Relaxed structures from a DFT study of CpH adsorbed on N-terminated ε-TaN(10-11)

They can include metastable forms and reference structures, such as a clean host or a free molecule. Learned potentials proposed many of the starting structures, and made any amorphous part.

A slab (C5H6N48Ta48), relaxed in rev-vdW-DF2 with the first 56 atoms held:
107
Lattice="10.7408 0 0 0 10.4199 0 0 0 25" pbc="T T F"
N 3.712 1.023 6
N 9.083 3.628 6
N 3.712 6.233 6
N 9.083 8.838 6
Ta 5.541 0 6.553
Ta 0.17 2.605 6.553
Ta 5.541 5.21 6.553
Ta 0.17 7.815 6.553
Ta 2.224 0 6.961
N 7.594 0.559 6.961
Ta 7.594 2.605 6.961
N 2.224 3.164 6.961
Ta 2.224 5.21 6.961
N 7.594 5.769 6.961
Ta 7.594 7.815 6.961
N 2.224 8.374 6.961
Ta 9.648 0 7.369
Ta 4.277 2.605 7.369
Ta 9.648 5.21 7.369
Ta 4.277 7.815 7.369
N 0.735 1.023 7.922
N 6.106 3.628 7.922
N 0.735 6.233 7.922
N 6.106 8.838 7.922
N 5.292 1.023 8.447
N 10.662 3.628 8.447
N 5.292 6.233 8.447
N 10.662 8.838 8.447
Ta 7.12 0 9
Ta 1.75 2.605 9
Ta 7.12 5.21 9
Ta 1.75 7.815 9
Ta 3.803 0 9.408
N 9.174 0.559 9.408
Ta 9.174 2.605 9.408
N 3.803 3.164 9.408
Ta 3.803 5.21 9.408
N 9.174 5.769 9.408
Ta 9.174 7.815 9.408
N 3.803 8.374 9.408
Ta 0.486 0 9.816
Ta 5.857 2.605 9.816
Ta 0.486 5.21 9.816
Ta 5.857 7.815 9.816
N 2.315 1.023 10.369
N 7.685 3.628 10.369
N 2.315 6.233 10.369
N 7.685 8.838 10.369
N 6.872 1.023 10.894
N 1.501 3.628 10.894
N 6.872 6.233 10.894
N 1.501 8.838 10.894
Ta 8.7 0 11.447
Ta 3.33 2.605 11.447
Ta 8.7 5.21 11.447
Ta 3.33 7.815 11.447
N 0.012 0.56 11.85
Ta 0.005 2.601 11.826
Ta 0.022 7.806 11.848
N 5.385 8.357 11.85
Ta 5.396 10.396 11.838
N 5.363 3.163 11.876
Ta 5.38 5.205 11.86
N 0.022 5.764 11.854
Ta 7.444 7.805 12.25
Ta 7.416 2.606 12.269
Ta 2.08 5.22 12.289
Ta 2.073 10.413 12.266
N 3.929 1.018 12.812
N 9.265 3.623 12.784
N 3.885 6.255 12.791
N 9.274 8.837 12.786
N 8.42 1.009 13.32
N 8.437 6.214 13.317
N 3.021 3.586 13.415
N 3.065 8.827 13.357
Ta 10.335 0.023 13.922
Ta 10.369 5.221 13.938
Ta 4.989 7.796 13.915
Ta 4.954 2.604 13.968
Ta 6.889 5.22 14.237
Ta 6.906 10.364 14.219
N 1.606 0.54 14.309
N 6.994 3.207 14.32
N 1.625 5.835 14.309
Ta 1.484 7.833 14.265
N 7.008 8.349 14.305
Ta 1.49 2.549 14.391
Ta 3.716 0.044 14.624
Ta 9.078 2.658 14.595
Ta 9.093 7.848 14.588
Ta 3.725 5.17 14.702
N 5.487 0.921 15.084
N 5.415 6.17 15.127
N 10.647 3.628 15.171
N 10.726 8.8 15.161
C 3.339 2.166 16.076
C 4.277 3.352 16.163
H 3.717 1.198 16.524
C 2.024 2.606 16.544
H 5.267 3.174 16.599
C 3.446 4.499 16.748
H 1.357 1.831 16.946
H 1.285 4.571 17.171
C 2.155 3.909 17.305
H 4.009 5.142 17.436
H 2.247 3.702 18.391

A slab (C5H6N48Ta48), relaxed in rev-vdW-DF2 with the first 56 atoms held:
107
Lattice="10.7408 0 0 0 10.4199 0 0 0 25" pbc="T T F"
N 3.712 1.023 6
N 9.083 3.628 6
N 3.712 6.233 6
N 9.083 8.838 6
Ta 5.541 0 6.553
Ta 0.17 2.605 6.553
Ta 5.541 5.21 6.553
Ta 0.17 7.815 6.553
Ta 2.224 0 6.961
N 7.594 0.559 6.961
Ta 7.594 2.605 6.961
N 2.224 3.164 6.961
Ta 2.224 5.21 6.961
N 7.594 5.769 6.961
Ta 7.594 7.815 6.961
N 2.224 8.374 6.961
Ta 9.648 0 7.369
Ta 4.277 2.605 7.369
Ta 9.648 5.21 7.369
Ta 4.277 7.815 7.369
N 0.735 1.023 7.922
N 6.106 3.628 7.922
N 0.735 6.233 7.922
N 6.106 8.838 7.922
N 5.292 1.023 8.447
N 10.662 3.628 8.447
N 5.292 6.233 8.447
N 10.662 8.838 8.447
Ta 7.12 0 9
Ta 1.75 2.605 9
Ta 7.12 5.21 9
Ta 1.75 7.815 9
Ta 3.803 0 9.408
N 9.174 0.559 9.408
Ta 9.174 2.605 9.408
N 3.803 3.164 9.408
Ta 3.803 5.21 9.408
N 9.174 5.769 9.408
Ta 9.174 7.815 9.408
N 3.803 8.374 9.408
Ta 0.486 0 9.816
Ta 5.857 2.605 9.816
Ta 0.486 5.21 9.816
Ta 5.857 7.815 9.816
N 2.315 1.023 10.369
N 7.685 3.628 10.369
N 2.315 6.233 10.369
N 7.685 8.838 10.369
N 6.872 1.023 10.894
N 1.501 3.628 10.894
N 6.872 6.233 10.894
N 1.501 8.838 10.894
Ta 8.7 0 11.447
Ta 3.33 2.605 11.447
Ta 8.7 5.21 11.447
Ta 3.33 7.815 11.447
Ta 0.015 2.597 11.84
Ta 5.396 5.186 11.843
N 0.018 0.555 11.857
N 5.381 3.144 11.851
N 0.011 5.771 11.858
Ta 0.017 7.811 11.854
N 5.374 8.369 11.862
Ta 5.381 10.409 11.855
Ta 2.077 -0.001 12.276
Ta 7.439 2.604 12.256
Ta 2.065 5.215 12.269
Ta 7.426 7.812 12.276
N 3.885 1.014 12.815
N 9.277 3.633 12.791
N 3.92 6.224 12.794
N 9.268 8.839 12.799
N 8.411 1.008 13.315
N 3.045 3.608 13.311
N 8.421 6.216 13.335
N 3.067 8.794 13.373
Ta 10.339 0.034 13.934
Ta 4.97 2.58 13.919
Ta 10.349 5.241 13.941
Ta 4.986 7.792 13.934
Ta 6.891 5.166 14.249
Ta 6.868 0.011 14.251
N 1.576 0.631 14.267
Ta 1.49 2.628 14.254
N 7.004 3.163 14.306
N 1.646 5.811 14.336
Ta 1.503 7.83 14.32
N 6.999 8.409 14.349
Ta 9.098 2.641 14.588
Ta 3.743 5.187 14.58
Ta 9.103 7.86 14.602
Ta 3.615 10.379 14.715
N 5.397 0.972 15.104
N 5.402 6.097 15.148
N 10.738 3.588 15.161
N 10.697 8.84 15.181
C 4.253 8.717 16.21
H 4.63 7.687 16.264
C 2.747 8.844 16.274
H 2.128 8.005 16.642
C 2.526 10.145 16.912
H 1.546 0.197 16.985
H 5.807 10.054 17.095
C 3.722 0.268 17.319
C 4.814 9.639 17.308
H 3.836 1.271 17.732
H 4.863 9.128 18.294

A slab (C5H6N48Ta48), relaxed in rev-vdW-DF2 with the first 56 atoms held:
107
Lattice="10.7408 0 0 0 10.4199 0 0 0 25" pbc="T T F"
N 3.712 1.023 6
N 9.083 3.628 6
N 3.712 6.233 6
N 9.083 8.838 6
Ta 5.541 0 6.553
Ta 0.17 2.605 6.553
Ta 5.541 5.21 6.553
Ta 0.17 7.815 6.553
Ta 2.224 0 6.961
N 7.594 0.559 6.961
Ta 7.594 2.605 6.961
N 2.224 3.164 6.961
Ta 2.224 5.21 6.961
N 7.594 5.769 6.961
Ta 7.594 7.815 6.961
N 2.224 8.374 6.961
Ta 9.648 0 7.369
Ta 4.277 2.605 7.369
Ta 9.648 5.21 7.369
Ta 4.277 7.815 7.369
N 0.735 1.023 7.922
N 6.106 3.628 7.922
N 0.735 6.233 7.922
N 6.106 8.838 7.922
N 5.292 1.023 8.447
N 10.662 3.628 8.447
N 5.292 6.233 8.447
N 10.662 8.838 8.447
Ta 7.12 0 9
Ta 1.75 2.605 9
Ta 7.12 5.21 9
Ta 1.75 7.815 9
Ta 3.803 0 9.408
N 9.174 0.559 9.408
Ta 9.174 2.605 9.408
N 3.803 3.164 9.408
Ta 3.803 5.21 9.408
N 9.174 5.769 9.408
Ta 9.174 7.815 9.408
N 3.803 8.374 9.408
Ta 0.486 0 9.816
Ta 5.857 2.605 9.816
Ta 0.486 5.21 9.816
Ta 5.857 7.815 9.816
N 2.315 1.023 10.369
N 7.685 3.628 10.369
N 2.315 6.233 10.369
N 7.685 8.838 10.369
N 6.872 1.023 10.894
N 1.501 3.628 10.894
N 6.872 6.233 10.894
N 1.501 8.838 10.894
Ta 8.7 0 11.447
Ta 3.33 2.605 11.447
Ta 8.7 5.21 11.447
Ta 3.33 7.815 11.447
Ta 5.39 5.198 11.842
Ta 0.025 7.794 11.847
Ta 5.382 10.418 11.846
N 0.002 0.553 11.855
Ta 0.01 2.597 11.853
N 5.392 3.157 11.857
N 0.012 5.752 11.85
N 5.382 8.378 11.857
Ta 7.453 2.602 12.281
Ta 2.071 5.213 12.256
Ta 7.437 7.818 12.269
Ta 2.054 10.415 12.272
N 3.891 1.021 12.794
N 9.261 3.62 12.818
N 3.913 6.235 12.79
N 9.286 8.831 12.791
N 3.05 3.618 13.309
N 8.415 6.208 13.32
N 3.046 8.814 13.333
N 8.444 0.984 13.387
Ta 4.973 2.627 13.93
Ta 10.348 5.194 13.918
Ta 4.983 7.839 13.937
Ta 10.355 10.399 13.92
Ta 1.518 2.607 14.235
Ta 6.877 0.015 14.338
N 1.624 0.589 14.343
N 6.954 3.216 14.281
Ta 6.869 5.213 14.266
N 1.64 5.785 14.305
Ta 1.511 7.785 14.259
N 7.017 8.415 14.332
Ta 3.723 0.034 14.599
Ta 3.729 5.248 14.589
Ta 9.112 7.804 14.581
Ta 9.029 2.581 14.741
N 0.065 3.589 15.088
N 5.306 1.01 15.169
N 5.375 6.183 15.16
N 0.012 8.744 15.156
C 7.942 0.829 16.295
C 9.451 0.972 16.366
H 10.128 0.121 16.499
H 7.63 10.226 16.602
H 6.409 2.342 16.767
C 9.693 2.227 17.03
C 7.345 1.941 17.176
C 8.494 2.925 17.172
H 10.678 2.609 17.28
H 8.434 3.926 17.6
H 7.137 1.603 18.213

A slab (C5H6N48Ta48), relaxed in rev-vdW-DF2 with the first 56 atoms held:
107
Lattice="10.7408 0 0 0 10.4199 0 0 0 25" pbc="T T F"
N 3.712 1.023 6
N 9.083 3.628 6
N 3.712 6.233 6
N 9.083 8.838 6
Ta 5.541 0 6.553
Ta 0.17 2.605 6.553
Ta 5.541 5.21 6.553
Ta 0.17 7.815 6.553
Ta 2.224 0 6.961
N 7.594 0.559 6.961
Ta 7.594 2.605 6.961
N 2.224 3.164 6.961
Ta 2.224 5.21 6.961
N 7.594 5.769 6.961
Ta 7.594 7.815 6.961
N 2.224 8.374 6.961
Ta 9.648 0 7.369
Ta 4.277 2.605 7.369
Ta 9.648 5.21 7.369
Ta 4.277 7.815 7.369
N 0.735 1.023 7.922
N 6.106 3.628 7.922
N 0.735 6.233 7.922
N 6.106 8.838 7.922
N 5.292 1.023 8.447
N 10.662 3.628 8.447
N 5.292 6.233 8.447
N 10.662 8.838 8.447
Ta 7.12 0 9
Ta 1.75 2.605 9
Ta 7.12 5.21 9
Ta 1.75 7.815 9
Ta 3.803 0 9.408
N 9.174 0.559 9.408
Ta 9.174 2.605 9.408
N 3.803 3.164 9.408
Ta 3.803 5.21 9.408
N 9.174 5.769 9.408
Ta 9.174 7.815 9.408
N 3.803 8.374 9.408
Ta 0.486 0 9.816
Ta 5.857 2.605 9.816
Ta 0.486 5.21 9.816
Ta 5.857 7.815 9.816
N 2.315 1.023 10.369
N 7.685 3.628 10.369
N 2.315 6.233 10.369
N 7.685 8.838 10.369
N 6.872 1.023 10.894
N 1.501 3.628 10.894
N 6.872 6.233 10.894
N 1.501 8.838 10.894
Ta 8.7 0 11.447
Ta 3.33 2.605 11.447
Ta 8.7 5.21 11.447
Ta 3.33 7.815 11.447
Ta 5.394 5.194 11.848
N 5.377 8.362 11.849
Ta 5.381 10.405 11.832
N 0.007 0.56 11.86
Ta 0.018 2.599 11.859
N 5.387 3.152 11.858
N 0.009 5.763 11.862
Ta 0.023 7.806 11.868
Ta 2.053 0 12.271
Ta 7.437 2.606 12.274
Ta 2.069 5.206 12.256
Ta 7.441 7.811 12.263
N 3.905 1.016 12.789
N 9.267 3.633 12.798
N 3.903 6.224 12.784
N 9.279 8.855 12.825
N 3.057 3.615 13.312
N 3.045 8.813 13.337
N 8.4 1 13.378
N 8.42 6.215 13.37
Ta 10.308 0.037 13.925
Ta 4.981 2.614 13.929
Ta 10.343 5.209 13.943
Ta 4.954 7.822 13.92
Ta 1.535 7.766 14.241
N 1.618 0.608 14.308
Ta 1.536 2.62 14.256
N 7.003 3.197 14.331
Ta 6.857 5.204 14.277
N 1.635 5.768 14.314
N 6.96 8.358 14.294
Ta 6.841 10.379 14.269
Ta 3.716 0.046 14.597
Ta 9.093 2.639 14.612
Ta 3.721 5.235 14.59
Ta 9.015 7.852 14.654
N 5.367 0.967 15.163
N 0.044 3.565 15.156
N 5.363 6.186 15.158
N 0.107 8.846 15.222
C 8.541 10.036 16.027
C 9.592 0.712 16.098
H 7.54 10.332 16.413
H 9.17 1.646 16.575
C 9.028 8.77 16.674
C 10.529 9.04 16.686
H 0.958 0.5 16.814
C 10.688 0.115 17.01
H 0.384 8.365 17.318
H 8.525 8.436 17.587
H 10.447 0.283 18.076
